Relaxed structures: Fm-3m Al(100) on I4/mcm Nb5Si3(100)

13 cells of Al(100) on 2 of Nb5Si3(100), with [05-1] along [010]; the film is strained by −0.4% and −1.1% in the plane and +0.9% along its normal. The learned potential PET-MAD placed the film on the substrate, for up to three pairs of terminations. DFT then relaxed up to 6 Å on each side of the interface, with the rest of the substrate held and the rest of the film rigid, and the same atoms of each slab alone.

The interface (Al78Nb60Si36), relaxed in r2SCAN+rVV10:
174
Lattice="0 10.0308 0 -10.103 0 0 0 0 40.32" pbc="T T F"
Si -5.054 1.534 7.142
Si -0.003 1.534 7.142
Si -7.581 8.493 7.139
Si -2.529 8.493 7.139
Nb -5.051 4.095 7.747
Nb 0 4.095 7.747
Nb -7.582 5.937 7.743
Nb -2.531 5.937 7.743
Nb -7.577 0.841 8.17
Nb -2.526 0.841 8.17
Nb -10.1 9.186 8.173
Nb -5.048 9.186 8.173
Si -7.577 3.43 8.71
Si -2.526 3.43 8.71
Si -5.057 6.596 8.706
Si -0.005 6.596 8.706
Nb -10.099 2.236 9.68
Nb -5.047 2.236 9.68
Nb -7.58 7.793 9.68
Nb -2.528 7.793 9.68
Si -8.839 0 10.357
Si -6.314 -0.001 10.356
Si -3.788 0 10.357
Si -1.263 -0.001 10.356
Nb -8.841 5.017 10.417
Nb -6.316 5.015 10.42
Nb -3.789 5.017 10.417
Nb -1.264 5.015 10.42
Nb -7.574 2.214 11.171
Nb -2.522 2.214 11.171
Nb -5.053 7.817 11.167
Nb -0.001 7.817 11.167
Si -10.1 3.367 12.058
Si -5.049 3.367 12.058
Si -7.579 6.663 12.058
Si -2.528 6.663 12.058
Nb -5.051 0.765 12.583
Nb 0 0.765 12.583
Nb -7.577 9.265 12.583
Nb -2.526 9.265 12.583
Nb -7.577 4.25 13.205
Nb -2.526 4.25 13.205
Nb -5.051 5.781 13.205
Nb 0 5.781 13.205
Si -7.577 1.65 13.751
Si -2.526 1.65 13.751
Si -5.051 8.381 13.751
Si 0 8.381 13.751
Nb -5.051 2.819 14.636
Nb 0 2.819 14.636
Nb -7.577 7.212 14.636
Nb -2.526 7.212 14.636
Nb -8.84 0 15.402
Nb -6.314 0 15.402
Nb -3.789 0 15.402
Nb -1.263 0 15.402
Si -8.84 5.015 15.402
Si -6.314 5.015 15.402
Si -3.789 5.015 15.402
Si -1.263 5.015 15.402
Nb -7.576 2.817 16.193
Nb -2.526 2.816 16.17
Nb -10.097 7.214 16.179
Nb -5.052 7.212 16.183
Si -5.039 1.654 17.033
Si -0.009 1.652 17.044
Si -7.574 8.375 17.027
Si -2.519 8.385 17.032
Nb -10.082 4.247 17.625
Nb -5.049 4.255 17.616
Nb -7.569 5.768 17.618
Nb -2.519 5.79 17.618
Nb -7.559 0.748 18.216
Nb -2.512 0.752 18.246
Nb -5.011 9.286 18.231
Nb -0.005 9.278 18.23
Si -2.499 3.387 18.736
Si -7.553 3.358 18.82
Si -10.087 6.652 18.77
Si -5.022 6.658 18.774
Nb -10.062 2.155 19.614
Nb -5.029 2.169 19.592
Nb -7.541 7.84 19.566
Nb -2.508 7.891 19.582
Si -6.265 0.01 20.42
Si -8.782 9.989 20.422
Nb -8.818 5.013 20.479
Nb -6.289 5.026 20.461
Nb -3.769 5.009 20.451
Nb -1.237 5.008 20.456
Si -3.752 0.018 20.584
Si -1.245 0.007 20.557
Nb -2.492 2.263 21.049
Nb -10.065 7.828 21.107
Nb -5.056 7.84 21.127
Nb -7.535 2.136 21.234
Al -5.003 3.02 22.245
Al -2.476 6.869 22.155
Al -0.023 3.142 22.277
Al -7.557 7.001 22.261
Al -9.17 0.647 22.839
Al -7.505 4.292 22.936
Al -6.497 9.638 22.9
Al -2.593 4.23 23.009
Al -10 5.82 23.04
Al -5.082 5.816 22.978
Al -0.894 8.846 23.345
Al -2.644 0.977 23.365
Al -3.968 8.627 23.439
Al -6.891 1.955 24.147
Al -9.103 3.423 25.049
Al -4.726 0.555 25.119
Al -0.556 1.128 25.12
Al -5.28 4.097 25.052
Al -7.623 5.851 25.075
Al -1.315 4.994 25.243
Al -3.651 6.486 25.179
Al -6.018 8.028 25.157
Al -8.283 9.623 25.177
Al -2.885 2.71 25.328
Al -9.978 7.352 25.334
Al -2.263 8.909 25.468
Al -8.71 1.556 27.161
Al -0.963 3.056 27.248
Al -7.182 3.825 27.165
Al -9.49 5.362 27.244
Al -5.648 6.141 27.205
Al -7.975 7.712 27.245
Al -6.433 10.024 27.228
Al -2.555 0.775 27.328
Al -4.889 2.3 27.252
Al -3.325 4.616 27.262
Al -1.747 6.927 27.296
Al -4.151 8.457 27.303
Al -0.185 9.307 27.304
Al -4.48 0.376 29.283
Al -0.594 1.148 29.283
Al -6.811 1.919 29.283
Al -2.926 2.691 29.283
Al -9.143 3.462 29.283
Al -5.257 4.234 29.283
Al -1.371 5.006 29.283
Al -7.589 5.777 29.283
Al -3.703 6.549 29.283
Al -9.92 7.32 29.283
Al -6.034 8.092 29.283
Al -2.148 8.864 29.283
Al -8.366 9.635 29.283
Al -2.538 0.762 31.309
Al -8.755 1.533 31.309
Al -4.869 2.305 31.309
Al -0.983 3.076 31.309
Al -7.2 3.848 31.309
Al -3.315 4.62 31.309
Al -9.532 5.391 31.309
Al -5.646 6.163 31.309
Al -1.76 6.934 31.309
Al -7.978 7.706 31.309
Al -4.092 8.478 31.309
Al -0.206 9.249 31.309
Al -6.423 10.021 31.309
Al -4.479 0.374 33.35
Al -0.593 1.146 33.35
Al -6.81 1.918 33.35
Al -2.924 2.689 33.35
Al -9.141 3.461 33.35
Al -5.256 4.232 33.35
Al -1.37 5.004 33.35
Al -7.587 5.776 33.35
Al -3.701 6.547 33.35
Al -9.919 7.319 33.35
Al -6.033 8.09 33.35
Al -2.147 8.862 33.35
Al -8.364 9.633 33.35

The strained slab of Fm-3m Al(100) alone (Al78), relaxed in r2SCAN+rVV10:
78
Lattice="0 10.0308 0 -10.103 0 0 0 0 24" pbc="T T F"
Al -2.486 0.752 7.045
Al -8.704 1.524 7.045
Al -4.818 2.295 7.045
Al -0.932 3.067 7.045
Al -7.149 3.838 7.045
Al -3.263 4.61 7.045
Al -9.481 5.381 7.045
Al -5.595 6.153 7.045
Al -1.709 6.925 7.045
Al -7.926 7.696 7.045
Al -4.041 8.468 7.045
Al -0.155 9.239 7.045
Al -6.372 10.011 7.045
Al -4.429 0.366 9.049
Al -0.543 1.138 9.049
Al -6.761 1.909 9.049
Al -2.875 2.681 9.049
Al -9.092 3.453 9.049
Al -5.206 4.224 9.049
Al -1.321 4.996 9.049
Al -7.538 5.767 9.049
Al -3.652 6.539 9.049
Al -9.869 7.311 9.049
Al -5.984 8.082 9.049
Al -2.098 8.854 9.049
Al -8.315 9.625 9.049
Al -2.487 0.752 11.044
Al -8.704 1.524 11.044
Al -4.818 2.295 11.044
Al -0.932 3.067 11.044
Al -7.15 3.838 11.044
Al -3.264 4.61 11.044
Al -9.481 5.381 11.044
Al -5.595 6.153 11.044
Al -1.71 6.925 11.044
Al -7.927 7.696 11.044
Al -4.041 8.468 11.044
Al -0.155 9.239 11.044
Al -6.372 10.011 11.044
Al -4.43 0.366 13.014
Al -0.544 1.138 13.014
Al -6.761 1.909 13.014
Al -2.876 2.681 13.014
Al -9.093 3.453 13.014
Al -5.207 4.224 13.014
Al -1.321 4.996 13.014
Al -7.538 5.767 13.014
Al -3.653 6.539 13.014
Al -9.87 7.311 13.014
Al -5.984 8.082 13.014
Al -2.098 8.854 13.014
Al -8.316 9.625 13.014
Al -2.487 0.752 15.04
Al -8.705 1.523 15.04
Al -4.819 2.295 15.04
Al -0.933 3.067 15.04
Al -7.15 3.838 15.04
Al -3.264 4.61 15.04
Al -9.482 5.381 15.04
Al -5.596 6.153 15.04
Al -1.71 6.925 15.04
Al -7.927 7.696 15.04
Al -4.042 8.468 15.04
Al -0.156 9.239 15.04
Al -6.373 10.011 15.04
Al -4.428 0.364 17.081
Al -0.542 1.136 17.081
Al -6.76 1.908 17.081
Al -2.874 2.679 17.081
Al -9.091 3.451 17.081
Al -5.205 4.222 17.081
Al -1.32 4.994 17.081
Al -7.537 5.766 17.081
Al -3.651 6.537 17.081
Al -9.868 7.309 17.081
Al -5.983 8.08 17.081
Al -2.097 8.852 17.081
Al -8.314 9.624 17.081

The interface (Al78Nb60Si36), relaxed in r2SCAN+rVV10:
174
Lattice="0 10.0308 0 -10.103 0 0 0 0 40.32" pbc="T T F"
Nb -7.581 0.714 7.177
Nb -2.53 0.714 7.177
Nb -5.052 9.311 7.173
Nb 0 9.311 7.173
Si -7.581 3.23 7.617
Si -2.53 3.23 7.617
Si -5.058 6.802 7.618
Si -0.007 6.802 7.618
Nb -10.101 2.168 8.388
Nb -5.049 2.168 8.388
Nb -7.58 7.868 8.385
Nb -2.528 7.868 8.385
Nb -8.84 5.018 9.155
Nb -6.314 5.014 9.16
Nb -3.789 5.018 9.155
Nb -1.262 5.014 9.16
Si -8.84 0.001 9.267
Si -6.314 0 9.265
Si -3.788 0.001 9.267
Si -1.262 0 9.265
Nb -7.574 2.169 10.044
Nb -2.523 2.169 10.044
Nb -5.052 7.864 10.044
Nb 0 7.864 10.044
Si -10.1 3.369 10.825
Si -5.048 3.369 10.825
Si -7.578 6.664 10.823
Si -2.526 6.664 10.823
Nb -10.102 0.781 11.42
Nb -5.05 0.781 11.42
Nb -7.575 9.252 11.419
Nb -2.523 9.252 11.419
Nb -7.577 4.253 12.011
Nb -2.525 4.253 12.011
Nb -5.051 5.782 12.013
Nb 0 5.782 12.013
Si -7.577 1.65 12.57
Si -2.526 1.65 12.57
Si -5.051 8.381 12.57
Si 0 8.381 12.57
Nb -5.051 2.819 13.455
Nb 0 2.819 13.455
Nb -7.577 7.212 13.455
Nb -2.526 7.212 13.455
Nb -8.84 0 14.22
Nb -6.314 0 14.22
Nb -3.789 0 14.22
Nb -1.263 0 14.22
Si -8.84 5.015 14.22
Si -6.314 5.015 14.22
Si -3.789 5.015 14.22
Si -1.263 5.015 14.22
Nb -7.577 2.819 14.986
Nb -2.526 2.819 14.986
Nb -5.051 7.212 14.986
Nb 0 7.212 14.986
Si -5.051 1.65 15.87
Si 0 1.65 15.87
Si -7.577 8.381 15.87
Si -2.526 8.381 15.87
Nb 0.001 4.248 16.425
Nb -5.051 4.255 16.419
Nb -7.578 5.776 16.419
Nb -2.527 5.782 16.425
Nb -7.579 0.762 17.061
Nb -2.529 0.766 17.052
Nb -10.1 9.264 17.052
Nb -5.05 9.269 17.061
Si -7.575 3.35 17.59
Si -2.523 3.357 17.595
Si -5.054 6.68 17.59
Si -0.003 6.674 17.595
Nb -10.097 2.162 18.426
Nb -5.057 2.182 18.412
Nb -7.572 7.848 18.412
Nb -2.533 7.869 18.426
Nb -8.85 4.995 19.221
Nb -6.315 5.015 19.209
Nb -3.779 5.036 19.221
Nb -1.263 5.015 19.247
Si -6.315 0 19.269
Si -3.811 0.024 19.266
Si -1.263 0 19.252
Si -8.819 10.007 19.266
Nb -7.572 2.191 20.037
Nb -2.523 2.214 20.043
Nb -5.058 7.84 20.038
Nb -0.003 7.816 20.042
Si -4.995 3.317 20.737
Si -7.634 6.714 20.737
Si -10.101 3.269 20.792
Si -2.528 6.762 20.791
Nb -10.077 0.765 21.388
Nb -5.119 0.898 21.443
Nb -7.511 9.133 21.443
Nb -2.553 9.265 21.388
Al -7.686 4.374 21.8
Al -4.944 5.657 21.8
Al -2.486 4.382 21.858
Al -0.041 5.649 21.859
Al -2.93 1.873 22.85
Al -9.701 8.158 22.85
Al -7.695 1.401 22.85
Al -4.934 8.63 22.851
Al -5.662 3.214 23.137
Al -6.968 6.817 23.137
Al -0.009 2.688 23.303
Al -2.519 7.341 23.301
Al -1.264 0 23.646
Al -5.4 1.007 24.581
Al -7.234 9.022 24.582
Al -6.318 5.016 25.121
Al -7.796 2.739 25.157
Al -3.98 3.423 25.204
Al -8.655 6.608 25.202
Al -4.838 7.292 25.157
Al -9.385 0.458 25.275
Al -1.687 1.975 25.346
Al -0.071 4.302 25.311
Al -2.46 5.729 25.311
Al -0.844 8.056 25.346
Al -3.249 9.573 25.272
Al -7.422 0.779 27.204
Al -5.899 3.069 27.23
Al -8.228 4.655 27.245
Al -4.406 5.376 27.245
Al -6.736 6.962 27.23
Al -5.213 9.253 27.202
Al -1.266 0 27.323
Al -3.629 1.494 27.254
Al -9.784 2.325 27.297
Al -2.039 3.846 27.306
Al -0.492 6.185 27.306
Al -2.85 7.707 27.297
Al -9.005 8.537 27.254
Al -9.426 0.386 29.303
Al -5.54 1.158 29.303
Al -1.654 1.93 29.303
Al -7.872 2.701 29.303
Al -3.986 3.473 29.303
Al -0.1 4.244 29.303
Al -6.317 5.016 29.303
Al -2.431 5.788 29.303
Al -8.649 6.559 29.303
Al -4.763 7.331 29.303
Al -0.877 8.102 29.303
Al -7.094 8.874 29.303
Al -3.209 9.646 29.303
Al -1.266 0.001 31.328
Al -7.483 0.772 31.328
Al -3.598 1.544 31.328
Al -9.815 2.315 31.328
Al -5.929 3.087 31.328
Al -2.043 3.859 31.328
Al -8.261 4.63 31.328
Al -4.375 5.402 31.328
Al -0.489 6.173 31.328
Al -6.706 6.945 31.328
Al -2.82 7.716 31.328
Al -9.038 8.488 31.328
Al -5.152 9.26 31.328
Al -9.424 0.385 33.369
Al -5.538 1.156 33.369
Al -1.653 1.928 33.369
Al -7.87 2.7 33.369
Al -3.984 3.471 33.369
Al -0.098 4.243 33.369
Al -6.316 5.014 33.369
Al -2.43 5.786 33.369
Al -8.647 6.558 33.369
Al -4.761 7.329 33.369
Al -0.876 8.101 33.369
Al -7.093 8.872 33.369
Al -3.207 9.644 33.369

The interface (Al78Nb60Si36), relaxed in r2SCAN+rVV10:
174
Lattice="0 10.0308 0 -10.103 0 0 0 0 40.32" pbc="T T F"
Nb -10.098 2.696 7.311
Nb -5.046 2.696 7.311
Nb -7.572 7.335 7.31
Nb -2.52 7.335 7.31
Si -8.835 5.016 7.736
Si -6.308 5.016 7.737
Si -3.784 5.016 7.736
Si -1.257 5.016 7.737
Nb -6.314 0.007 7.96
Nb -1.262 0.007 7.96
Nb -8.843 10.026 7.961
Nb -3.792 10.026 7.961
Nb -7.57 2.828 8.648
Nb -2.519 2.828 8.648
Nb -10.096 7.205 8.649
Nb -5.045 7.205 8.649
Si -5.051 1.646 9.591
Si 0 1.646 9.591
Si -7.573 8.387 9.59
Si -2.521 8.387 9.59
Nb -10.098 4.263 10.035
Nb -5.046 4.263 10.035
Nb -7.574 5.771 10.033
Nb -2.522 5.771 10.033
Nb -7.578 0.768 10.726
Nb -2.527 0.768 10.726
Nb -5.053 9.267 10.726
Nb -0.001 9.267 10.726
Si -7.578 3.377 11.236
Si -2.527 3.377 11.236
Si -5.053 6.655 11.237
Si -0.002 6.655 11.237
Nb -5.051 2.197 12.134
Nb 0 2.197 12.134
Nb -7.577 7.834 12.134
Nb -2.526 7.834 12.134
Si -8.84 0 12.899
Si -6.314 0 12.899
Si -3.789 0 12.899
Si -1.263 0 12.899
Nb -8.84 5.015 12.899
Nb -6.314 5.015 12.899
Nb -3.789 5.015 12.899
Nb -1.263 5.015 12.899
Nb -7.577 2.197 13.665
Nb -2.526 2.197 13.665
Nb -5.051 7.834 13.665
Nb 0 7.834 13.665
Si -5.051 3.365 14.55
Si 0 3.365 14.55
Si -7.577 6.666 14.55
Si -2.526 6.666 14.55
Nb -5.051 0.765 15.096
Nb 0 0.765 15.096
Nb -7.577 9.265 15.096
Nb -2.526 9.265 15.096
Nb -7.577 4.25 15.718
Nb -2.526 4.25 15.718
Nb -5.051 5.781 15.718
Nb 0 5.781 15.718
Si -2.52 1.657 16.239
Si -5.032 8.38 16.247
Si -7.567 1.638 16.251
Si -10.092 8.379 16.254
Nb -5.058 2.824 17.131
Nb -0.004 2.824 17.125
Nb -7.596 7.202 17.142
Nb -2.525 7.233 17.137
Nb -3.739 0.005 17.894
Nb -1.211 0.033 17.887
Si -8.895 4.986 17.936
Si -6.362 5.019 17.9
Si -3.812 5.038 17.918
Nb -8.784 10.002 17.915
Nb -6.264 10.022 17.917
Si -1.295 5.036 17.953
Nb -2.552 2.832 18.632
Nb -7.563 2.782 18.654
Nb -5.081 7.209 18.651
Nb -0.011 7.236 18.674
Si -9.976 1.61 19.555
Si -4.977 1.601 19.617
Si -7.472 8.394 19.634
Si -2.339 8.513 19.64
Nb -5.164 4.239 20.047
Nb -7.717 5.798 20.087
Nb -2.689 5.994 20.136
Nb -0.176 4.125 20.194
Nb -4.752 9.112 20.626
Nb -2.36 0.981 20.701
Nb -7.378 0.748 20.772
Nb -9.952 9.235 20.759
Si -7.636 3.429 21.112
Si -2.842 3.617 21.083
Si -10.096 6.519 21.152
Si -5.428 6.588 21.203
Al -0.043 1.666 22.122
Al -4.639 0.825 22.638
Al -1.555 5.2 22.703
Al -4.995 4.445 22.795
Al -3.517 7.047 22.809
Al -7.564 6.183 22.882
Al -6.13 8.576 22.891
Al -2.066 9.489 22.881
Al -9.245 4.015 22.955
Al -6.889 2.24 23.122
Al -8.455 9.937 23.136
Al -2.571 2.471 23.151
Al -10.027 7.771 23.213
Al -5.567 6.513 24.807
Al -4.122 8.851 24.843
Al -4.796 2.592 24.887
Al -7.126 4.247 24.897
Al -3.297 4.932 24.898
Al -6.425 0.33 25.05
Al -8.821 1.927 24.955
Al -0.968 3.432 25.003
Al -9.54 5.756 24.98
Al -1.8 7.28 24.987
Al -7.931 8.012 24.984
Al -0.2 9.635 25.121
Al -2.517 0.97 25.194
Al -4.483 0.694 27.035
Al -0.572 1.511 27.05
Al -6.795 2.284 26.991
Al -2.924 3.047 27.015
Al -9.098 3.818 26.986
Al -5.244 4.57 26.958
Al -1.355 5.356 26.999
Al -7.556 6.124 26.974
Al -3.723 6.868 26.967
Al -9.889 7.655 27.032
Al -6 8.411 26.987
Al -8.339 9.988 27.044
Al -2.151 9.143 27.07
Al -6.409 0.325 29.01
Al -2.524 1.096 29.01
Al -8.741 1.868 29.01
Al -4.855 2.639 29.01
Al -0.969 3.411 29.01
Al -7.186 4.183 29.01
Al -3.301 4.954 29.01
Al -9.518 5.726 29.01
Al -5.632 6.498 29.01
Al -1.746 7.269 29.01
Al -7.964 8.041 29.01
Al -4.078 8.812 29.01
Al -0.192 9.584 29.01
Al -4.467 0.71 31.035
Al -0.581 1.482 31.035
Al -6.798 2.254 31.035
Al -2.913 3.025 31.035
Al -9.13 3.797 31.035
Al -5.244 4.568 31.035
Al -1.358 5.34 31.035
Al -7.576 6.112 31.035
Al -3.69 6.883 31.035
Al -9.907 7.655 31.035
Al -6.021 8.426 31.035
Al -2.135 9.198 31.035
Al -8.353 9.97 31.035
Al -6.408 0.323 33.076
Al -2.522 1.095 33.076
Al -8.739 1.866 33.076
Al -4.854 2.638 33.076
Al -0.968 3.409 33.076
Al -7.185 4.181 33.076
Al -3.299 4.953 33.076
Al -9.517 5.724 33.076
Al -5.631 6.496 33.076
Al -1.745 7.267 33.076
Al -7.962 8.039 33.076
Al -4.076 8.811 33.076
Al -0.191 9.582 33.076
